Relaxed structures from a DFT study of one Bi atom on free-standing monolayer h-BN with a four-atom hole (one N and its three neighbours) whose 6 rim atoms each carry one H

They can include metastable forms and reference structures, such as a clean host or a free molecule. Learned potentials proposed many of the starting structures, and made any amorphous part.

A slab (B33BiH6N35, net moment 1 μB), relaxed in r2SCAN+rVV10:
75
Lattice="14.9964 0 0 -7.4982 12.9873 0 0 0 14" pbc="T T F"
H 1.285 1.39 4.976
H 13.73 1.276 5.39
N 1.275 2.317 5.369
N -1.244 2.254 5.63
B 0.012 2.947 5.632
B 2.531 2.906 5.764
N 3.761 2.147 5.933
B 12.519 2.873 6.041
N 0.021 4.344 5.979
N 2.527 4.328 6.014
B 3.778 0.702 6.083
B 5.017 2.864 6.083
B -1.23 5.04 6.145
B 1.276 5.049 6.064
H 7.975 11.255 6.119
N -2.469 12.964 6.125
B 6.277 0.698 6.152
N 6.27 2.143 6.156
B 7.524 2.861 6.246
N -2.476 4.312 6.18
N 5.023 4.308 6.172
B 3.775 5.034 6.173
N 1.273 6.478 6.222
B -2.465 11.519 6.227
N -4.918 12.921 6.228
N 0.027 12.964 6.22
B 8.774 0.696 6.289
N 8.778 2.139 6.285
N 11.296 2.127 6.288
B 10.036 2.854 6.295
N 7.522 4.304 6.304
N 10.025 4.3 6.312
B 6.272 5.026 6.307
B 11.273 5.025 6.309
N -1.227 6.474 6.268
N 3.771 6.47 6.311
B -2.475 7.189 6.342
B 0.022 7.195 6.268
B 2.521 7.192 6.311
N -2.472 8.628 6.345
N 0.022 8.635 6.31
B -1.226 9.355 6.306
N -6.163 10.762 6.294
N -3.7 10.782 6.288
N -1.22 10.798 6.263
N 1.268 10.797 6.344
B -4.943 11.497 6.27
B 0.025 11.52 6.267
H 1.718 0.423 6.402
B 8.772 5.024 6.358
N -3.724 6.465 6.385
N 6.27 6.466 6.442
N 8.768 6.468 6.447
B 5.017 7.185 6.443
B 10.022 7.185 6.448
N 2.515 8.629 6.397
B -3.72 9.345 6.364
B 1.269 9.355 6.35
N 2.518 12.96 6.408
B 11.265 0.694 6.531
B 7.517 7.194 6.52
N -4.972 8.626 6.462
B 3.756 9.343 6.541
B 8.77 9.346 6.482
B 2.511 11.516 6.451
N 5.006 8.619 6.591
N 3.74 10.782 6.608
N 7.512 8.64 6.652
B 6.242 9.331 6.821
B 4.951 11.49 6.932
N 4.926 12.924 6.918
H 13.26 0.441 7.174
N 6.131 10.718 7.192
H 6.939 11.183 7.573
Bi 0.551 1.76 9.024

A slab (B33BiH6N35, net moment 1 μB), relaxed in r2SCAN+rVV10:
75
Lattice="14.9964 0 0 -7.4982 12.9873 0 0 0 14" pbc="T T F"
H 1.262 1.38 4.916
H 13.704 1.27 5.317
N 1.251 2.31 5.3
N -1.269 2.249 5.558
B -0.011 2.94 5.562
B 2.505 2.9 5.698
N 3.736 2.142 5.872
N -0.004 4.338 5.908
N 2.502 4.323 5.945
B 3.753 0.698 6.029
B 4.991 2.86 6.016
B 12.495 2.868 5.969
B 1.25 5.044 5.992
B 6.252 0.694 6.084
N 6.246 2.139 6.088
N 4.998 4.304 6.101
N 12.496 4.308 6.108
B -1.254 5.036 6.072
B 3.749 5.03 6.102
N 1.248 6.474 6.148
H 7.951 11.254 6.07
N -2.493 12.96 6.062
N 0.002 12.96 6.148
B 8.749 0.692 6.217
N 8.753 2.135 6.215
N 11.272 2.122 6.217
B 10.011 2.849 6.224
B 7.499 2.857 6.176
N 7.497 4.3 6.233
N 10 4.296 6.241
B 6.247 5.022 6.236
B 11.248 5.021 6.237
N -1.252 6.47 6.193
N 3.746 6.465 6.238
B -0.003 7.191 6.193
B 2.496 7.187 6.237
N -0.003 8.631 6.235
B -1.251 9.351 6.234
N -6.188 10.76 6.245
N -3.725 10.779 6.229
N -1.245 10.794 6.193
B -4.968 11.496 6.221
B -2.49 11.516 6.163
B 0 11.516 6.195
N -4.943 12.92 6.188
B 8.748 5.02 6.287
N 11.247 6.461 6.314
B -2.5 7.185 6.269
N -2.497 8.624 6.274
N 2.49 8.625 6.322
B -3.745 9.342 6.299
B 1.244 9.35 6.275
N 1.243 10.793 6.269
N 2.493 12.956 6.337
H 1.698 0.427 6.37
N 6.245 6.462 6.371
N 8.743 6.464 6.377
B 4.992 7.181 6.371
B 9.998 7.181 6.379
N 9.999 8.622 6.398
B 8.745 9.343 6.423
B 2.486 11.512 6.378
B 11.239 0.69 6.461
B 7.492 7.19 6.451
N 4.98 8.615 6.52
B 3.731 9.339 6.468
N 3.715 10.778 6.536
N 7.487 8.636 6.588
B 6.216 9.326 6.755
B 4.925 11.486 6.865
N 4.9 12.92 6.851
H 13.232 0.439 7.106
N 6.103 10.712 7.129
H 6.91 11.174 7.517
Bi 0.455 1.823 9.084

A slab (B33BiH6N35, net moment 1 μB), relaxed in r2SCAN+rVV10:
75
Lattice="14.9964 0 0 -7.4982 12.9873 0 0 0 14" pbc="T T F"
Bi -0.544 1.754 4.978
H 8.055 11.182 6.424
H 1.733 0.439 6.824
N -6.134 10.717 6.807
B -4.955 11.489 7.067
N -4.929 12.923 7.081
B 8.751 9.33 7.177
N 7.481 8.639 7.346
N 9.987 8.618 7.408
N -3.744 10.781 7.392
B 3.728 0.692 7.467
B 4.971 7.184 7.55
B 7.476 7.193 7.479
N 4.968 8.625 7.535
B -3.76 9.342 7.459
B 6.223 9.345 7.515
B -2.514 11.515 7.548
H 13.274 0.421 7.596
B 6.221 5.023 7.64
N 3.721 6.464 7.613
N 6.225 6.467 7.551
N 8.724 6.465 7.556
B 9.976 7.184 7.557
N -2.518 8.628 7.602
B 3.716 9.344 7.634
B -1.273 9.353 7.649
N -2.522 12.959 7.59
B 6.219 0.694 7.709
N 3.697 2.126 7.71
N 6.215 2.138 7.712
B 4.958 2.853 7.702
N 4.968 4.299 7.686
N 7.471 4.303 7.694
B 3.72 5.024 7.689
B 8.722 5.025 7.692
N 1.224 6.473 7.731
N 11.222 6.468 7.688
B -2.525 7.191 7.688
B -0.026 7.194 7.731
B 2.472 7.188 7.657
N -0.025 8.634 7.689
N 2.468 8.627 7.654
B 1.223 9.354 7.693
N -1.272 10.796 7.656
N 1.217 10.797 7.736
N 3.697 10.781 7.71
N 6.16 10.761 7.703
B -0.029 11.519 7.732
B 4.94 11.496 7.728
B 8.716 0.697 7.847
N 8.723 2.142 7.843
B 7.469 2.86 7.752
N 2.473 4.311 7.818
N 9.97 4.307 7.827
B 11.218 5.033 7.826
N -1.277 6.477 7.777
B 2.462 11.518 7.772
N 4.915 12.92 7.771
N -0.03 12.962 7.779
B 11.215 0.7 7.915
B 9.976 2.863 7.916
B -1.279 5.048 7.935
B 1.227 5.039 7.854
H 7.018 11.254 7.877
N 2.465 12.962 7.874
B 2.475 2.872 7.957
N -0.024 4.343 8.02
N 12.466 4.327 7.985
N 11.232 2.145 8.065
B 12.462 2.904 8.234
N 1.241 2.253 8.368
B -0.015 2.946 8.366
H 1.263 1.274 8.606
N -1.278 2.315 8.629
H 13.709 1.389 9.022

A slab (B33BiH6N35, net moment 1 μB), relaxed in r2SCAN+rVV10:
75
Lattice="14.9964 0 0 -7.4982 12.9873 0 0 0 14" pbc="T T F"
Bi 6.136 11.627 4.915
H 1.255 1.395 6.487
H 13.713 1.29 6.891
N 1.252 2.327 6.866
N -1.262 2.268 7.141
B -0.007 2.963 7.125
B 2.509 2.925 7.235
N 3.741 2.171 7.405
N 0 4.366 7.446
B 4.997 2.89 7.537
B 12.5 2.894 7.528
N 2.507 4.352 7.463
B 1.255 5.072 7.512
N 5.01 0.002 7.591
B 3.759 0.729 7.574
B 6.257 0.724 7.607
N 6.251 2.169 7.609
N -2.497 4.336 7.647
N 5.003 4.334 7.613
B -1.25 5.064 7.602
B 3.754 5.059 7.611
H 7.957 11.292 7.642
N 7.505 0.002 7.669
B 8.753 0.721 7.747
N 8.757 2.165 7.745
B 7.503 2.887 7.699
B 6.251 5.053 7.748
N -1.248 6.5 7.707
N 1.253 6.505 7.653
N 3.751 6.496 7.74
B 0.001 7.22 7.7
B 2.501 7.218 7.739
N 0.001 8.661 7.739
B -1.247 9.381 7.744
N -1.24 10.823 7.706
B -2.485 11.546 7.689
B 0.005 11.546 7.71
N 11.275 2.15 7.772
B 10.015 2.879 7.763
N 7.502 4.33 7.752
N 10.004 4.325 7.771
B 8.752 5.051 7.809
B 11.253 5.051 7.766
N -3.745 6.492 7.834
B -2.496 7.215 7.784
N -2.493 8.655 7.787
N 2.495 8.655 7.827
B -3.741 9.372 7.824
B 1.248 9.38 7.782
N -6.183 10.795 7.819
N -3.721 10.81 7.763
N 1.248 10.822 7.783
B -4.962 11.529 7.782
N -4.934 12.953 7.761
H 1.709 0.463 7.943
N 6.249 6.493 7.882
N 8.747 6.495 7.898
B 4.996 7.211 7.879
B 10.002 7.212 7.901
N -4.993 8.653 7.927
B 2.489 11.541 7.908
N 2.496 12.985 7.876
B 11.24 0.718 8.019
B 7.496 7.22 7.971
N 4.984 8.645 8.037
B 3.734 9.368 7.987
B 8.749 9.374 7.967
N 7.489 8.667 8.12
N 3.718 10.807 8.074
B 6.217 9.353 8.292
B 4.923 11.512 8.427
N 4.893 12.947 8.434
H 13.225 0.468 8.68
N 6.098 10.732 8.694
H 6.906 11.187 9.085
